Relaxed structures from a DFT study of these cases:
- an O vacancy with added F near the interface of SiO2 on the polar faces of 4H-SiC
- an O vacancy near the interface of SiO2 on the polar faces of 4H-SiC

They can include metastable forms and reference structures, such as a clean host or a free molecule. Learned potentials proposed many of the starting structures, and made any amorphous part.

A periodic cell (C91FH8O62Si120, net moment 1 μB), relaxed in r2SCAN:
282
Lattice="11.0972 0 0 -0.4268 11.089 0 -0.8096 0.6209 25.9901" pbc="T T T"
C 4.072 4.626 0.492
C 4.945 1.623 0.631
C 3.181 7.617 0.62
C 7.973 1.033 0.725
C 0.983 5.293 0.722
C 6.168 6.853 0.692
C 8.286 9.018 0.693
C 10.864 0.097 0.764
C 1.895 2.371 0.75
C 10.023 3.043 0.782
C 7.043 3.881 0.769
C 9.193 6.058 0.81
C 0.193 8.278 0.796
C 5.317 9.806 0.77
C 2.33 10.551 0.75
Si 3.637 2.887 1.219
Si 2.765 5.844 1.161
Si 6.607 2.165 1.337
Si 5.748 5.12 1.284
Si 7.863 7.312 1.344
Si 4.888 8.076 1.323
Si 1.906 8.809 1.334
Si 7.045 10.312 1.26
Si 4.046 11.033 1.35
Si 1.471 0.65 1.373
Si 0.616 3.569 1.375
Si 8.747 4.308 1.384
Si -0.215 6.575 1.429
Si 9.993 9.487 1.372
Si 9.645 1.354 1.486
C 2.76 5.833 3.117
C 6.603 2.141 3.225
C 3.63 2.887 3.151
C 5.737 5.101 3.185
C 7.884 7.309 3.227
C 4.888 8.062 3.208
C 1.914 8.795 3.224
C 7.044 10.302 3.182
C 4.045 11.026 3.231
C 1.479 0.658 3.253
C 9.611 1.377 3.322
C 0.628 3.598 3.254
C 8.744 4.346 3.256
C -0.212 6.561 3.282
C 10.009 9.509 3.253
Si 3.195 1.168 3.847
Si 5.319 3.376 3.832
Si 2.351 4.115 3.812
Si 7.446 5.584 3.847
Si 4.458 6.331 3.815
Si 1.506 7.061 3.843
Si 6.601 8.561 3.828
Si 6.181 0.419 3.851
Si 0.22 1.885 3.912
Si 8.307 2.622 3.881
Si 10.454 4.833 3.884
Si 9.59 7.793 3.882
Si 3.616 9.296 3.856
Si 0.628 10.015 3.872
Si 8.735 10.74 3.89
C 6.178 0.406 5.746
C 5.321 3.37 5.735
C 2.351 4.114 5.726
C 7.449 5.585 5.739
C 4.462 6.332 5.721
C 1.501 7.062 5.741
C 6.598 8.555 5.729
C 3.193 1.162 5.752
C 0.209 1.886 5.787
C 8.305 2.62 5.763
C 10.451 4.838 5.763
C 9.592 7.796 5.765
C 3.616 9.293 5.752
C 0.63 10.018 5.768
C 8.732 10.743 5.772
Si 1.49 0.657 6.397
Si 9.587 1.384 6.38
Si 6.593 2.127 6.371
Si 3.621 2.882 6.38
Si 0.648 3.618 6.375
Si 8.735 4.35 6.367
Si 5.737 5.1 6.355
Si 2.77 5.833 6.376
Si -0.209 6.567 6.367
Si 7.872 7.316 6.358
Si 4.892 8.056 6.365
Si 1.916 8.787 6.384
Si 10.018 9.52 6.393
Si 7.023 10.267 6.389
Si 4.045 11.015 6.383
C 8.737 4.348 8.244
C 5.732 5.102 8.24
C -0.206 6.572 8.244
C 7.868 7.322 8.235
C 1.486 0.66 8.287
C 9.584 1.381 8.253
C 6.588 2.118 8.255
C 3.62 2.876 8.28
C 0.651 3.619 8.255
C 2.766 5.831 8.276
C 4.893 8.053 8.262
C 1.914 8.787 8.276
C 10.019 9.525 8.278
C 7.021 10.269 8.283
C 4.042 11.011 8.281
Si 10.044 3.097 8.847
Si 6.998 3.85 8.835
Si 9.168 6.104 8.826
Si 7.881 0.908 8.911
Si 4.888 1.642 8.935
Si 1.916 2.391 8.921
Si 4.04 4.599 8.916
Si 1.059 5.337 8.909
Si 6.17 6.821 8.889
Si 3.195 7.555 8.915
Si 0.205 8.291 8.901
Si 8.304 9.035 8.9
Si 5.315 9.773 8.919
Si 2.339 10.512 8.912
Si -0.657 11.256 8.906
C 10.053 3.086 10.709
C 6.988 3.842 10.687
C 9.166 6.109 10.676
C 7.882 0.913 10.822
C 1.911 2.399 10.826
C 4.042 4.599 10.826
C 1.055 5.334 10.82
C 6.17 6.819 10.789
C 3.197 7.557 10.822
C 0.199 8.286 10.793
C 8.303 9.033 10.795
C 5.314 9.771 10.825
C 2.334 10.513 10.802
C -0.662 11.263 10.799
C 4.884 1.64 10.866
Si 8.736 4.345 11.107
Si 1.479 0.664 11.409
Si 6.61 2.159 11.445
Si 5.774 5.083 11.399
Si -0.255 6.552 11.404
Si 7.887 7.288 11.394
Si 1.902 8.789 11.423
Si 10.019 9.532 11.402
Si 7.029 10.266 11.433
Si 9.591 1.416 11.452
Si 3.603 2.891 11.502
Si 0.606 3.612 11.452
Si 2.767 5.833 11.459
Si 4.904 8.047 11.47
Si 4.026 10.986 11.479
C 8.739 4.328 12.832
C 1.486 0.664 13.265
C 5.815 5.068 13.284
C -0.288 6.526 13.308
C 7.903 7.259 13.292
C 1.883 8.788 13.298
C 10.02 9.547 13.274
C 7.03 10.264 13.32
C 9.588 1.441 13.432
C 6.622 2.172 13.378
C 0.563 3.614 13.399
C 2.782 5.848 13.367
C 4.918 8.039 13.417
C 4.028 10.968 13.411
C 3.581 2.909 13.465
Si 7.636 5.426 13.81
Si 6.187 0.419 13.909
Si 8.359 2.868 13.89
Si 10.197 4.782 13.857
Si 4.551 6.282 13.944
Si 1.419 7.064 13.901
Si 9.594 7.808 13.871
Si 0.622 10.035 13.892
Si 8.735 10.768 13.937
Si 3.169 1.137 13.973
Si 0.235 1.862 13.983
Si 5.343 3.4 13.977
Si 2.238 4.183 14.042
Si 6.661 8.512 13.966
Si 3.558 9.2 14.05
C 8.721 4.394 15.158
H 1.247 7.15 15.344
F 6.153 0.461 15.503
O 9.523 7.951 15.504
O 0.675 10.205 15.539
O 2.975 1.009 15.605
O 0.458 1.657 15.639
O 5.479 3.601 15.61
O 4.769 6.134 15.577
O 6.977 8.552 15.596
O 8.729 10.517 15.567
O 1.944 4.466 15.653
O 3.323 8.924 15.668
Si 8.462 9.015 16.149
Si 1.544 0.534 16.232
H 8.702 4.44 16.244
Si 5.129 4.872 16.549
H 10.462 1.893 16.955
Si 2.33 5.122 17.093
O 2.383 6.734 17.076
Si 3.029 8.221 17.12
O 7.498 1.772 17.417
O 3.803 4.543 17.417
O 6.201 5.216 17.704
O 8.701 8.986 17.723
O 5.995 10.298 17.669
O 4.466 8.102 17.841
O 1.222 11.485 17.832
O 4.866 1.495 17.94
O 10.138 1.739 17.854
Si 6.364 0.799 18.101
O 2.033 9.077 18.068
O 1.39 4.619 18.312
Si 8.728 2.269 18.372
O 8.739 3.889 18.528
Si 5.511 9.054 18.602
O 8.91 6.56 18.793
Si 1.431 10.299 18.947
Si 8.327 8.059 18.989
O 6.713 8.086 19.08
Si 4.382 2.285 19.29
O 2.808 2.616 19.25
Si 5.787 5.079 19.307
Si 8.642 5.146 19.544
O 5.275 3.578 19.596
Si 1.742 3.747 19.646
O -0.007 10.024 19.626
H 4.788 6.058 19.722
O 8.422 1.558 19.795
O 4.811 9.708 19.89
O 0.383 3.081 20.222
O 7.152 5.245 20.163
O 2.422 10.595 20.216
O 8.938 8.714 20.322
O 4.658 1.287 20.532
Si 3.967 10.794 20.719
O 9.693 4.94 20.751
Si 10.066 9.743 20.846
O 2.365 4.671 20.856
Si 8.72 1.226 21.335
Si -0.596 3.684 21.378
O 9.32 11.063 21.412
O 1.056 6.734 21.755
O 9.478 2.554 21.878
O 7.331 0.935 22.147
O -0.236 9.04 22.068
Si 1.642 5.28 22.179
O 4.545 10.592 22.226
O 0.387 4.282 22.541
Si 0.192 7.661 22.761
Si 5.628 11.505 23.039
O 9.966 6.816 23.209
O 2.557 5.524 23.491
O 5.214 1.547 23.802
O 8.848 4.46 24.1
O 1.142 7.933 24.05
O 4.12 3.694 24.21
O 9.792 2.026 24.348
O 5.101 5.981 24.305
O 3.943 8.167 24.263
O 6.684 8.247 24.271
O 2.412 10.116 24.331
O 8.731 10.363 24.334
O 6.197 10.666 24.286
O 0.015 11.222 24.33
O 2.624 1.582 24.36
Si 9.601 5.881 24.47
Si 3.696 5.172 24.594
Si 4.085 2.195 24.732
Si 5.333 7.506 24.814
Si 2.453 8.559 24.762
Si 7.331 9.667 24.828
Si 1.514 11.313 24.899
Si 9.652 11.612 24.893
Si 8.811 3.12 25.046
O 7.45 2.145 25.315
O -0.081 5.666 25.28
O 8.554 6.761 25.352
H 1.001 3.001 25.645
H 6.267 4.49 25.665
H -0.638 8.852 25.691
H 4.476 10.439 25.667

A periodic cell (C91FH8O62Si120, charge -1), relaxed in r2SCAN:
282
Lattice="11.0972 0 0 -0.4268 11.089 0 -0.8096 0.6209 25.9901" pbc="T T T"
C 4.061 4.631 0.494
C 4.932 1.631 0.634
C 3.171 7.621 0.618
C 7.962 1.036 0.722
C 1.886 2.377 0.745
C 0.972 5.297 0.715
C 6.159 6.858 0.687
C 8.278 9.02 0.692
C 2.318 10.555 0.746
C 10.851 0.105 0.75
C 10.014 3.047 0.77
C 7.034 3.885 0.762
C 9.182 6.061 0.807
C 0.184 8.283 0.79
C 5.304 9.81 0.77
Si 3.625 2.893 1.227
Si 2.754 5.849 1.164
Si 6.598 2.17 1.337
Si 5.74 5.124 1.285
Si 7.854 7.315 1.346
Si 4.879 8.08 1.326
Si 1.896 8.813 1.336
Si 7.034 10.315 1.262
Si 1.46 0.656 1.37
Si 0.606 3.574 1.373
Si 8.738 4.312 1.383
Si -0.225 6.58 1.427
Si 9.985 9.493 1.37
Si 4.035 11.037 1.352
Si 9.634 1.36 1.484
C 3.622 2.893 3.149
C 2.752 5.838 3.111
C 1.471 0.662 3.245
C 6.597 2.145 3.22
C 0.62 3.604 3.246
C 5.732 5.105 3.18
C 7.878 7.313 3.223
C 4.881 8.065 3.204
C 1.908 8.8 3.219
C 10.004 9.515 3.246
C 7.038 10.305 3.178
C 4.038 11.03 3.227
C 9.605 1.382 3.315
C 8.738 4.35 3.25
C -0.219 6.566 3.277
Si 3.188 1.172 3.849
Si 5.313 3.381 3.834
Si 2.342 4.121 3.812
Si 7.441 5.587 3.849
Si 4.451 6.333 3.815
Si 1.499 7.067 3.846
Si 6.595 8.564 3.831
Si 6.175 0.423 3.853
Si 0.215 1.89 3.911
Si 8.301 2.626 3.883
Si 10.448 4.838 3.886
Si 9.585 7.798 3.884
Si 3.61 9.301 3.858
Si 0.623 10.021 3.874
Si 8.73 10.745 3.891
C 6.176 0.41 5.739
C 3.19 1.167 5.744
C 5.318 3.374 5.728
C 2.344 4.123 5.716
C 7.446 5.588 5.735
C 4.458 6.333 5.713
C 1.498 7.069 5.737
C 6.596 8.558 5.724
C 3.613 9.297 5.747
C 0.209 1.892 5.779
C 8.303 2.625 5.757
C 10.447 4.844 5.76
C 9.59 7.801 5.761
C 0.628 10.024 5.763
C 8.731 10.749 5.765
Si 1.489 0.664 6.401
Si 9.589 1.39 6.379
Si 6.591 2.131 6.375
Si 3.614 2.891 6.374
Si 0.644 3.624 6.378
Si 8.732 4.354 6.373
Si 5.734 5.103 6.359
Si 2.767 5.838 6.378
Si -0.212 6.573 6.372
Si 7.869 7.32 6.363
Si 4.89 8.056 6.364
Si 1.914 8.794 6.39
Si 10.017 9.527 6.398
Si 7.022 10.271 6.392
Si 4.043 11.02 6.387
C 9.592 1.388 8.24
C 6.588 2.122 8.247
C 8.737 4.352 8.243
C 5.733 5.104 8.237
C -0.206 6.579 8.244
C 7.869 7.324 8.232
C 4.894 8.051 8.247
C 1.49 0.666 8.284
C 3.613 2.889 8.258
C 0.65 3.625 8.252
C 2.765 5.838 8.272
C 1.916 8.794 8.274
C 10.022 9.532 8.274
C 7.024 10.272 8.273
C 4.043 11.016 8.272
Si 9.168 6.107 8.834
Si 7.889 0.913 8.908
Si 4.88 1.657 8.926
Si 1.918 2.398 8.922
Si 10.044 3.102 8.851
Si 6.998 3.848 8.853
Si 4.041 4.603 8.916
Si 1.06 5.343 8.912
Si 6.171 6.822 8.893
Si 3.198 7.562 8.917
Si 0.208 8.3 8.907
Si 8.307 9.039 8.91
Si 5.316 9.771 8.914
Si 2.346 10.521 8.931
Si -0.652 11.262 8.91
C 10.058 3.092 10.711
C 6.989 3.819 10.694
C 9.169 6.108 10.68
C 7.922 0.916 10.787
C 4.85 1.681 10.812
C 1.91 2.408 10.828
C 4.045 4.61 10.824
C 1.06 5.339 10.82
C 6.176 6.813 10.791
C 3.201 7.562 10.822
C 0.208 8.293 10.795
C 8.307 9.039 10.788
C 5.319 9.74 10.79
C 2.362 10.527 10.807
C -0.648 11.269 10.801
Si 8.723 4.338 11.113
Si 1.502 0.663 11.413
Si 9.597 1.418 11.444
Si 5.79 5.067 11.399
Si -0.251 6.56 11.4
Si 7.891 7.302 11.392
Si 1.919 8.812 11.422
Si 10.016 9.538 11.4
Si 6.992 10.308 11.444
Si 6.582 2.053 11.483
Si 3.607 2.898 11.487
Si 0.609 3.616 11.456
Si 2.774 5.842 11.457
Si 4.912 8.05 11.462
Si 4.136 11.029 11.512
C 8.756 4.338 12.839
Si 6.183 0.417 13.335
C 1.486 0.676 13.279
C 5.825 5.077 13.294
C -0.274 6.534 13.306
C 7.913 7.26 13.299
C 1.888 8.785 13.303
C 10.036 9.555 13.278
C 7.091 10.21 13.327
C 9.591 1.447 13.433
C 6.66 2.225 13.432
C 0.576 3.621 13.415
C 2.792 5.851 13.366
C 4.927 8.048 13.42
C 3.599 2.911 13.463
C 3.973 10.946 13.461
Si 7.652 5.432 13.811
Si 8.371 2.884 13.899
Si 10.212 4.796 13.859
Si 4.562 6.293 13.935
Si 1.43 7.067 13.898
Si 9.605 7.815 13.859
Si 0.636 10.041 13.891
Si 8.743 10.768 13.94
Si 3.172 1.139 13.984
Si 0.227 1.867 13.991
Si 5.363 3.405 13.984
Si 2.261 4.184 14.041
Si 6.676 8.515 13.975
Si 3.558 9.21 14.05
C 8.758 4.417 15.166
H 1.275 7.133 15.348
O 9.538 7.954 15.498
O 0.695 10.214 15.547
O 2.951 1.075 15.629
O 5.477 3.605 15.633
O 4.767 6.148 15.582
O 6.978 8.563 15.625
O 8.736 10.53 15.586
O 0.41 1.654 15.667
O 2.003 4.473 15.668
O 3.33 8.914 15.678
F 5.862 0.479 15.789
Si 8.48 9.015 16.136
Si 1.529 0.557 16.227
H 8.75 4.473 16.253
Si 5.156 4.897 16.546
H 10.367 1.746 17.059
Si 2.38 5.122 17.107
O 2.425 6.739 17.142
Si 3.064 8.234 17.129
Si 6.167 0.78 17.305
O 7.404 1.801 17.346
O 3.856 4.56 17.458
O 6.241 5.254 17.694
O 8.73 8.969 17.715
O 4.521 8.182 17.831
O 1.213 11.509 17.838
O 4.842 1.478 17.897
O 9.989 1.562 17.934
O 6.067 10.419 17.935
O 2.079 9.102 18.088
O 1.458 4.57 18.326
Si 8.589 2.174 18.391
O 8.689 3.79 18.559
O 8.922 6.497 18.721
Si 5.551 9.066 18.682
Si 1.464 10.33 18.943
Si 8.371 8.007 18.952
O 6.759 8.077 19.09
Si 4.491 2.252 19.278
Si 5.832 5.07 19.288
O 2.921 2.597 19.355
O 5.406 3.532 19.54
Si 8.657 5.101 19.512
Si 1.816 3.721 19.668
H 4.8 5.998 19.737
O 0.046 10.026 19.652
O 8.144 1.452 19.776
O 4.828 9.578 20.019
O 0.455 3.028 20.212
O 7.184 5.262 20.163
O 2.478 10.671 20.19
O 9.028 8.61 20.289
O 4.903 1.197 20.425
O 9.746 4.904 20.685
Si 4.017 10.768 20.727
Si 10.078 9.711 20.822
O 2.382 4.673 20.883
Si 8.644 1.175 21.283
Si -0.572 3.633 21.322
O 9.25 11.013 21.317
O 9.465 2.501 21.744
O 1.028 6.719 21.759
O -0.245 9.049 22.084
O 7.323 0.912 22.202
Si 1.618 5.267 22.188
O 4.494 10.632 22.272
O 0.372 4.242 22.516
Si 0.175 7.659 22.765
Si 5.606 11.513 23.08
O 9.946 6.815 23.204
O 2.516 5.522 23.51
O 5.216 1.577 23.828
O 8.834 4.458 24.086
O 1.13 7.928 24.05
O 4.087 3.701 24.206
O 9.771 2.03 24.309
O 5.074 5.987 24.297
O 3.93 8.175 24.259
O 6.67 8.25 24.263
O 2.387 10.114 24.324
O 8.706 10.374 24.32
O 6.162 10.659 24.32
O -0.001 11.232 24.321
O 2.617 1.579 24.354
Si 9.583 5.879 24.466
Si 3.67 5.178 24.603
Si 4.066 2.207 24.746
Si 5.318 7.51 24.812
Si 2.439 8.56 24.765
Si 7.317 9.667 24.834
Si 1.497 11.315 24.898
Si 9.633 11.622 24.881
Si 8.801 3.12 25.037
O 7.449 2.138 25.311
O -0.098 5.67 25.272
O 8.534 6.757 25.346
H 0.995 3.009 25.64
H 6.258 4.494 25.658
H -0.645 8.858 25.685
H 4.461 10.441 25.669

A periodic cell (C91FH8O62Si120, net moment 1 μB), relaxed in r2SCAN:
282
Lattice="11.0972 0 0 -0.4268 11.089 0 -0.8096 0.6209 25.9901" pbc="T T T"
C 4.062 4.624 0.494
C 4.931 1.628 0.636
C 3.176 7.616 0.619
C 10.855 0.099 0.749
C 7.967 1.029 0.719
C 1.89 2.372 0.748
C 0.974 5.293 0.714
C 6.163 6.851 0.683
C 8.284 9.009 0.693
C 2.321 10.549 0.749
C 10.02 3.04 0.77
C 7.039 3.878 0.76
C 9.185 6.053 0.815
C 0.19 8.277 0.793
C 5.308 9.805 0.774
Si 3.629 2.889 1.224
Si 2.759 5.843 1.157
Si 6.601 2.163 1.328
Si 5.743 5.117 1.275
Si 7.858 7.307 1.344
Si 4.884 8.073 1.32
Si 1.902 8.807 1.333
Si 7.041 10.308 1.252
Si 4.039 11.033 1.348
Si 1.464 0.65 1.366
Si 0.611 3.569 1.367
Si 8.743 4.303 1.379
Si -0.22 6.574 1.425
Si 9.99 9.486 1.364
Si 9.64 1.353 1.478
C 2.763 5.83 3.113
C 1.481 0.656 3.247
C 6.607 2.137 3.218
C 3.632 2.886 3.151
C 0.632 3.596 3.248
C 5.741 5.098 3.179
C 7.887 7.305 3.225
C 4.892 8.058 3.204
C 1.919 8.792 3.221
C 10.014 9.507 3.246
C 7.048 10.298 3.176
C 4.047 11.023 3.228
C 9.615 1.374 3.314
C 8.748 4.34 3.251
C -0.208 6.558 3.278
Si 6.186 0.415 3.844
Si 3.199 1.165 3.843
Si 5.324 3.373 3.826
Si 2.354 4.113 3.808
Si 7.451 5.579 3.84
Si 4.463 6.327 3.809
Si 1.512 7.059 3.839
Si 6.606 8.558 3.823
Si 0.225 1.882 3.905
Si 8.312 2.617 3.875
Si 10.459 4.83 3.878
Si 9.596 7.79 3.875
Si 3.622 9.293 3.851
Si 0.634 10.013 3.866
Si 8.741 10.737 3.882
C 6.192 0.402 5.739
C 3.206 1.159 5.747
C 5.334 3.366 5.729
C 2.364 4.111 5.722
C 7.463 5.579 5.731
C 4.475 6.328 5.715
C 1.516 7.059 5.736
C 6.611 8.55 5.723
C 3.63 9.289 5.747
C 0.224 1.882 5.781
C 8.318 2.615 5.756
C 10.465 4.834 5.757
C 9.607 7.792 5.757
C 0.645 10.015 5.761
C 8.747 10.739 5.764
Si 5.751 5.096 6.348
Si 7.887 7.31 6.347
Si 1.506 0.653 6.392
Si 9.603 1.379 6.371
Si 6.607 2.123 6.363
Si 3.635 2.879 6.374
Si 0.663 3.614 6.369
Si 8.75 4.345 6.358
Si 2.786 5.829 6.371
Si -0.193 6.563 6.359
Si 4.908 8.051 6.358
Si 1.932 8.784 6.378
Si 10.036 9.517 6.383
Si 7.038 10.262 6.38
Si 4.06 11.012 6.377
C 9.609 1.376 8.243
C 6.609 2.114 8.248
C 0.674 3.613 8.248
C 8.76 4.342 8.235
C 5.755 5.098 8.233
C -0.182 6.567 8.235
C 7.892 7.313 8.222
C 1.512 0.655 8.284
C 3.643 2.872 8.276
C 2.789 5.827 8.271
C 4.916 8.048 8.255
C 1.94 8.784 8.272
C 10.046 9.52 8.266
C 7.045 10.263 8.273
C 4.065 11.007 8.276
Si 10.069 3.092 8.838
Si 7.023 3.847 8.825
Si 9.194 6.098 8.816
Si 7.906 0.904 8.896
Si 4.912 1.637 8.929
Si 1.94 2.386 8.916
Si 4.064 4.594 8.911
Si 1.084 5.331 8.902
Si 6.195 6.816 8.88
Si 3.22 7.551 8.91
Si 0.233 8.285 8.891
Si 8.335 9.025 8.879
Si 5.337 9.768 8.909
Si 2.367 10.509 8.913
Si -0.631 11.25 8.897
C 10.085 3.079 10.699
C 7.02 3.84 10.677
C 9.202 6.101 10.665
C 7.914 0.907 10.802
C 1.942 2.394 10.823
C 4.073 4.594 10.822
C 1.088 5.326 10.812
C 6.202 6.814 10.781
C 3.23 7.552 10.818
C 0.24 8.277 10.782
C 8.348 9.016 10.764
C 5.346 9.766 10.816
C 2.373 10.511 10.811
C -0.627 11.256 10.79
C 4.914 1.636 10.865
Si 8.77 4.339 11.097
Si 1.512 0.661 11.412
Si 9.623 1.408 11.436
Si 6.643 2.157 11.425
Si 0.637 3.605 11.447
Si 5.806 5.079 11.392
Si -0.218 6.545 11.393
Si 7.923 7.279 11.378
Si 1.939 8.784 11.423
Si 10.06 9.52 11.383
Si 7.077 10.246 11.385
Si 3.632 2.887 11.5
Si 2.799 5.828 11.453
Si 4.937 8.042 11.464
Si 4.07 10.985 11.488
C 8.777 4.325 12.822
C 7.1 10.229 13.242
C 1.525 0.663 13.271
C 5.852 5.064 13.278
C -0.242 6.517 13.298
C 7.946 7.247 13.276
C 1.929 8.787 13.301
C 10.073 9.531 13.25
C 9.621 1.431 13.408
C 6.66 2.173 13.357
C 0.596 3.607 13.396
C 2.819 5.845 13.359
C 4.959 8.035 13.414
C 3.613 2.909 13.467
C 4.095 10.975 13.464
Si 6.3 0.399 13.842
Si 10.235 4.776 13.85
Si 7.675 5.418 13.802
Si 8.4 2.861 13.871
Si 4.587 6.278 13.94
Si 1.461 7.062 13.9
Si 9.639 7.795 13.851
Si 6.711 8.504 13.941
Si 0.664 10.033 13.893
Si 8.791 10.747 13.9
Si 3.203 1.144 13.996
Si 0.257 1.858 13.985
Si 5.375 3.396 13.966
Si 2.266 4.188 14.043
Si 3.603 9.195 14.06
C 8.759 4.382 15.15
H 1.294 7.146 15.344
F 6.357 11.432 15.39
O 9.568 7.92 15.484
O 0.702 10.213 15.538
O 8.824 10.489 15.526
O 2.953 1.047 15.624
O 0.419 1.657 15.649
O 5.508 3.601 15.602
O 1.952 4.504 15.646
O 4.793 6.13 15.574
O 7.027 8.571 15.571
O 3.358 8.934 15.676
Si 8.525 9.004 16.123
Si 1.518 0.556 16.24
H 8.741 4.421 16.237
Si 5.14 4.866 16.549
H 10.154 1.807 17.017
Si 2.354 5.141 17.094
O 2.458 6.755 17.107
Si 3.051 8.269 17.146
Si 5.873 0.9 17.248
O 7.103 1.97 17.45
O 3.808 4.507 17.396
O 6.178 5.228 17.725
O 8.762 8.976 17.695
O 5.976 10.49 17.721
O 1.602 0.436 17.843
O 9.73 1.555 17.845
O 4.47 8.253 17.899
O 2.008 9.118 18.051
O 4.652 1.382 18.214
O 1.408 4.643 18.307
Si 8.382 2.22 18.405
O 8.594 3.826 18.629
Si 5.534 9.223 18.623
O 8.819 6.531 18.745
Si 8.331 8.065 18.955
O 6.729 8.22 19.047
Si 1.438 10.341 18.953
Si 5.715 5.114 19.318
O 2.755 2.642 19.418
Si 4.325 2.307 19.484
O 5.237 3.608 19.636
Si 8.536 5.152 19.56
Si 1.689 3.802 19.676
H 4.688 6.088 19.675
O 0.019 10.056 19.661
O 8.041 1.462 19.8
O 4.908 9.85 19.957
O 0.296 3.155 20.179
O 7.057 5.329 20.196
O 2.461 10.639 20.198
O 8.997 8.657 20.291
O 4.656 1.359 20.749
O 9.597 4.989 20.765
Si 10.045 9.756 20.831
Si 3.974 10.846 20.79
O 2.29 4.735 20.883
Si 8.586 1.2 21.291
Si -0.693 3.71 21.346
O 9.23 11.068 21.315
O 9.373 2.547 21.757
O 0.992 6.769 21.785
O -0.287 9.094 22.101
O 7.29 0.895 22.227
Si 1.553 5.305 22.208
O 4.49 10.559 22.308
O 0.292 4.293 22.526
Si 0.139 7.709 22.784
Si 5.581 11.48 23.101
O 9.92 6.854 23.228
O 2.478 5.52 23.523
O 5.193 1.542 23.855
O 8.831 4.462 24.092
O 1.104 7.966 24.067
O 4.078 3.696 24.199
O 9.779 2.027 24.308
O 5.06 5.98 24.291
O 3.923 8.167 24.259
O 6.67 8.238 24.259
O 2.406 10.125 24.335
O 8.705 10.366 24.321
O -0.002 11.213 24.326
O 2.592 1.591 24.366
O 6.157 10.649 24.35
Si 9.577 5.886 24.468
Si 3.655 5.173 24.591
Si 4.05 2.205 24.744
Si 5.314 7.502 24.803
Si 2.437 8.567 24.763
Si 7.318 9.653 24.833
Si 1.495 11.314 24.898
Si 9.632 11.614 24.874
Si 8.806 3.117 25.031
O 7.455 2.132 25.311
O -0.101 5.67 25.272
O 8.527 6.753 25.358
H 1.002 3.003 25.642
H 6.263 4.488 25.655
H -0.636 8.851 25.688
H 4.463 10.436 25.673
